Relaxed structures: Nb2Mo2AlC3

The amount of W in Nb2Mo2AlC3 was varied, by putting it in place of one Mo atom in cells of 64 and 16 atoms. In each cell the atoms and the lattice relaxed.

Nb2Mo2AlC3 (P63/mmc), relaxed in LDA (VASP):
{"group": "P6_3/mmc", "cell": {"a": 3.088, "c": 23.404}, "sites": [["Al", "2c", "1/3", "2/3", 0.25], ["C", "2a", 0, 0, 0], ["C", "4f", "1/3", "2/3", 0.6122], ["Mo", "4e", 0, 0, 0.1568], ["Nb", "4f", "1/3", "2/3", 0.057]]}

Nb2Mo2AlC3 (P63/mmc), relaxed in HSEsol (our DFT code):
{"group": "P6_3/mmc", "cell": {"a": 3.086, "c": 23.473}, "sites": [["Al", "2c", "1/3", "2/3", 0.25], ["C", "2a", 0, 0, 0], ["C", "4f", "1/3", "2/3", 0.6119], ["Mo", "4e", 0, 0, 0.1558], ["Nb", "4f", "1/3", "2/3", 0.0571]]}

Nb2Mo2AlC3 (P63/mmc), relaxed in optB88-vdW (CP2K):
{"group": "P6_3/mmc", "cell": {"a": 3.145, "c": 23.758}, "sites": [["Al", "2c", "1/3", "2/3", 0.25], ["C", "2a", 0, 0, 0], ["C", "4f", "1/3", "2/3", 0.6124], ["Mo", "4e", 0, 0, 0.1572], ["Nb", "4f", "1/3", "2/3", 0.057]]}

W substituting for Mo in Nb2Mo2AlC3 (P63/mmc), 6.25% W, relaxed in r2SCAN (our DFT code):
{"group": "P3m1", "cell": {"a": 6.24, "c": 23.67}, "sites": [["Al", "1b", "1/3", "2/3", 0.75], ["Al", "1c", "2/3", "1/3", 0.2504], ["Al", "3d", 0.1672, 0.3343, 0.25], ["Al", "3d", 0.3332, 0.1666, 0.75], ["C", "1a", 0, 0, 0.5], ["C", "1a", 0, 0, 0.9999], ["C", "1b", "1/3", "2/3", 0.1118], ["C", "1b", "1/3", "2/3", 0.3877], ["C", "1c", "2/3", "1/3", 0.6122], ["C", "1c", "2/3", "1/3", 0.8878], ["C", "3d", 0, 0.5, 0.5], ["C", "3d", 0.1667, 0.3333, 0.6122], ["C", "3d", 0.1667, 0.3334, 0.8878], ["C", "3d", 0.3308, 0.1654, 0.1124], ["C", "3d", 0.3336, 0.1668, 0.3878], ["C", "3d", 0.5002, 0.0003, 0], ["Mo", "1a", 0, 0, 0.3435], ["Mo", "1a", 0, 0, 0.6565], ["Mo", "1a", 0, 0, 0.8435], ["Mo", "3d", 0, 0.5, 0.6565], ["Mo", "3d", 0.0001, 0.5, 0.8435], ["Mo", "3d", 0.0018, 0.5009, 0.1564], ["Mo", "3d", 0.5, 0.0001, 0.3434], ["Nb", "1b", "1/3", "2/3", 0.5571], ["Nb", "1b", "1/3", "2/3", 0.9428], ["Nb", "1c", "2/3", "1/3", 0.0579], ["Nb", "1c", "2/3", "1/3", 0.4429], ["Nb", "3d", 0.1666, 0.3332, 0.4428], ["Nb", "3d", 0.167, 0.3339, 0.0569], ["Nb", "3d", 0.3333, 0.1667, 0.5571], ["Nb", "3d", 0.3335, 0.1667, 0.9429], ["W", "1a", 0, 0, 0.1572]]}

W substituting for Mo in Nb2Mo2AlC3 (P63/mmc), 6.25% W, relaxed in PBEsol (our DFT code):
{"group": "P3m1", "cell": {"a": 6.201, "c": 23.542}, "sites": [["Al", "1b", "1/3", "2/3", 0.75], ["Al", "1c", "2/3", "1/3", 0.2503], ["Al", "3d", 0.1673, 0.3345, 0.2501], ["Al", "3d", 0.3332, 0.1666, 0.75], ["C", "1a", 0, 0, 0.5], ["C", "1a", 0, 0, 0.9999], ["C", "1b", "1/3", "2/3", 0.1117], ["C", "1b", "1/3", "2/3", 0.3879], ["C", "1c", "2/3", "1/3", 0.6121], ["C", "1c", "2/3", "1/3", 0.8878], ["C", "3d", 0, 0.5, 0.5], ["C", "3d", 0.1667, 0.3333, 0.6121], ["C", "3d", 0.1667, 0.3334, 0.8878], ["C", "3d", 0.3315, 0.1657, 0.1122], ["C", "3d", 0.3335, 0.1667, 0.3879], ["C", "3d", 0.5002, 0.0003, 0], ["Mo", "1a", 0, 0, 0.3435], ["Mo", "1a", 0, 0, 0.6565], ["Mo", "1a", 0, 0, 0.8435], ["Mo", "3d", 0, 0.5, 0.3435], ["Mo", "3d", 0, 0.5, 0.6565], ["Mo", "3d", 0, 0.5, 0.8435], ["Mo", "3d", 0.0017, 0.5008, 0.1564], ["Nb", "1b", "1/3", "2/3", 0.5569], ["Nb", "1b", "1/3", "2/3", 0.943], ["Nb", "1c", "2/3", "1/3", 0.0576], ["Nb", "1c", "2/3", "1/3", 0.4431], ["Nb", "3d", 0.1666, 0.3332, 0.443], ["Nb", "3d", 0.1669, 0.3337, 0.0567], ["Nb", "3d", 0.3333, 0.1667, 0.557], ["Nb", "3d", 0.3334, 0.1667, 0.943], ["W", "1a", 0, 0, 0.1572]]}

W substituting for Mo in Nb2Mo2AlC3 (P63/mmc), 6.25% W, relaxed in HSEsol (our DFT code):
{"group": "P3m1", "cell": {"a": 6.172, "c": 23.478}, "sites": [["Al", "1b", "1/3", "2/3", 0.75], ["Al", "1c", "2/3", "1/3", 0.2505], ["Al", "3d", 0.1675, 0.3349, 0.2501], ["Al", "3d", 0.3332, 0.1666, 0.75], ["C", "1a", 0, 0, 0.5], ["C", "1a", 0, 0, 0.9999], ["C", "1b", "1/3", "2/3", 0.1114], ["C", "1b", "1/3", "2/3", 0.388], ["C", "1c", "2/3", "1/3", 0.6118], ["C", "1c", "2/3", "1/3", 0.888], ["C", "3d", 0, 0.5, 0.5], ["C", "3d", 0.1666, 0.3333, 0.6119], ["C", "3d", 0.1668, 0.3335, 0.8881], ["C", "3d", 0.3312, 0.1656, 0.1119], ["C", "3d", 0.3339, 0.1669, 0.3881], ["C", "3d", 0.5001, 0.0003, 0], ["Mo", "1a", 0, 0, 0.3444], ["Mo", "1a", 0, 0, 0.6558], ["Mo", "1a", 0, 0, 0.8442], ["Mo", "3d", 0.0001, 0.5, 0.8441], ["Mo", "3d", 0.0018, 0.5009, 0.1557], ["Mo", "3d", 0.5, 0, 0.6558], ["Mo", "3d", 0.5001, 0.0002, 0.3441], ["Nb", "1b", "1/3", "2/3", 0.5571], ["Nb", "1b", "1/3", "2/3", 0.9428], ["Nb", "1c", "2/3", "1/3", 0.0578], ["Nb", "1c", "2/3", "1/3", 0.443], ["Nb", "3d", 0.1666, 0.3332, 0.4428], ["Nb", "3d", 0.1669, 0.3338, 0.0568], ["Nb", "3d", 0.3333, 0.1667, 0.5571], ["Nb", "3d", 0.3334, 0.1667, 0.9428], ["W", "1a", 0, 0, 0.1569]]}

W substituting for Mo in Nb2Mo2AlC3 (P63/mmc), 6.25% W, relaxed in HSE06 (our DFT code):
{"group": "P3m1", "cell": {"a": 6.202, "c": 23.587}, "sites": [["Al", "1b", "1/3", "2/3", 0.75], ["Al", "1c", "2/3", "1/3", 0.2505], ["Al", "3d", 0.1674, 0.3349, 0.2501], ["Al", "3d", 0.3332, 0.1666, 0.75], ["C", "1a", 0, 0, 0.5], ["C", "1a", 0, 0, 0.9999], ["C", "1b", "1/3", "2/3", 0.1114], ["C", "1b", "1/3", "2/3", 0.3881], ["C", "1c", "2/3", "1/3", 0.6118], ["C", "1c", "2/3", "1/3", 0.8881], ["C", "3d", 0.0001, 0.5, 0.5], ["C", "3d", 0.1666, 0.3333, 0.6118], ["C", "3d", 0.1668, 0.3335, 0.8881], ["C", "3d", 0.331, 0.1655, 0.1119], ["C", "3d", 0.334, 0.167, 0.3882], ["C", "3d", 0.5001, 0.0003, 0], ["Mo", "1a", 0, 0, 0.3445], ["Mo", "1a", 0, 0, 0.6557], ["Mo", "1a", 0, 0, 0.8443], ["Mo", "3d", 0.0001, 0.5, 0.8442], ["Mo", "3d", 0.0019, 0.501, 0.1556], ["Mo", "3d", 0.5, 0, 0.6557], ["Mo", "3d", 0.5001, 0.0002, 0.3442], ["Nb", "1b", "1/3", "2/3", 0.5571], ["Nb", "1b", "1/3", "2/3", 0.9428], ["Nb", "1c", "2/3", "1/3", 0.0579], ["Nb", "1c", "2/3", "1/3", 0.443], ["Nb", "3d", 0.1666, 0.3332, 0.4428], ["Nb", "3d", 0.1669, 0.3339, 0.0568], ["Nb", "3d", 0.3333, 0.1666, 0.5571], ["Nb", "3d", 0.3334, 0.1667, 0.9428], ["W", "1a", 0, 0, 0.1568]]}

W substituting for Mo in Nb2Mo2AlC3 (P63/mmc), 25% W, relaxed in r2SCAN (our DFT code):
16
Lattice="3.1198 0 0 -1.5599 2.7018 0 0 0 23.6719" pbc="T T T"
C 0 0 -0.002
Nb 0 1.801 1.351
C 1.56 0.901 2.66
W 0 0 3.713
Al 0 1.801 5.925
Mo 0 0 8.131
C 1.56 0.901 9.177
Nb 0 1.801 10.481
C 0 0 11.835
Nb 1.56 0.901 13.186
C 0 1.801 14.489
Mo 0 0 15.539
Al 1.56 0.901 17.753
Mo 0 0 19.967
C 0 1.801 21.015
Nb 1.56 0.901 22.319

W substituting for Mo in Nb2Mo2AlC3 (P63/mmc), 25% W, relaxed in PBEsol (our DFT code):
16
Lattice="3.1001 0 0 -1.55 2.6847 0 0 0 23.5518" pbc="T T T"
Nb 0 1.79 1.336
C 1.55 0.895 2.638
W 0 0 3.694
Al 0 1.79 5.9
Mo 0 0 8.093
C 1.55 0.895 9.136
Nb 0 1.79 10.435
C 0 0 11.777
Nb 1.55 0.895 13.116
C 0 1.79 14.416
Mo 0 0 15.461
Al 1.55 0.895 17.662
Mo 0 0 19.864
C 0 1.79 20.908
Nb 1.55 0.895 22.207
C 0 0 23.547

W substituting for Mo in Nb2Mo2AlC3 (P63/mmc), 25% W, relaxed in LDA (VASP):
16
Lattice="3.0884 0 0 -1.5442 2.6746 0 0 0 23.4124" pbc="T T T"
Nb 0 1.783 1.328
C 1.544 0.892 2.623
W 0 0 3.679
Al 0 1.783 5.866
Mo 0 0 8.04
C 1.544 0.892 9.08
Nb 0 1.783 10.373
C 0 0 11.708
Nb 1.544 0.892 13.04
C 0 1.783 14.333
Mo 0 0 15.376
Al 1.544 0.892 17.558
Mo 0 0 19.739
C 0 1.783 20.78
Nb 1.544 0.892 22.074
C 0 0 23.407

W substituting for Mo in Nb2Mo2AlC3 (P63/mmc), 25% W, relaxed in HSEsol (our DFT code):
16
Lattice="3.0865 0 0 -1.5433 2.673 0 0 0 23.4818" pbc="T T T"
Nb 0 1.782 1.333
C 1.543 0.891 2.619
W 0 0 3.666
Al 0 1.782 5.88
Mo 0 0 8.088
C 1.543 0.891 9.117
Nb 0 1.782 10.404
C 0 0 11.744
Nb 1.543 0.891 13.083
C 0 1.782 14.37
Mo 0 0 15.4
Al 1.543 0.891 17.611
Mo 0 0 19.819
C 0 1.782 20.85
Nb 1.543 0.891 22.136
C 0 0 23.475

W substituting for Mo in Nb2Mo2AlC3 (P63/mmc), 25% W, relaxed in HSE06 (our DFT code):
16
Lattice="3.1018 0 0 -1.5509 2.6862 0 0 0 23.5925" pbc="T T T"
Nb 0 1.791 1.339
C 1.551 0.895 2.631
W 0 0 3.682
Al 0 1.791 5.907
Mo 0 0 8.128
C 1.551 0.895 9.161
Nb 0 1.791 10.453
C 0 0 11.799
Nb 1.551 0.895 13.144
C 0 1.791 14.436
Mo 0 0 15.471
Al 1.551 0.895 17.694
Mo 0 0 19.915
C 0 1.791 20.949
Nb 1.551 0.895 22.24
C 0 0 23.586

W substituting for Mo in Nb2Mo2AlC3 (P63/mmc), 25% W, relaxed in optB88-vdW (CP2K):
16
Lattice="3.1432 0 0 -1.5716 2.7221 0 0 0 23.7573" pbc="T T T"
C 0 0 0
Nb 0 1.815 1.357
C 1.572 0.907 2.687
W 0 0 3.739
Al 0 1.815 5.943
Mo 0 0 8.139
C 1.572 0.907 9.201
Nb 0 1.815 10.519
C 0 0 11.875
Nb 1.572 0.907 13.23
C 0 1.815 14.547
Mo 0 0 15.612
Al 1.572 0.907 17.818
Mo 0 0 20.022
C 0 1.815 21.087
Nb 1.572 0.907 22.404
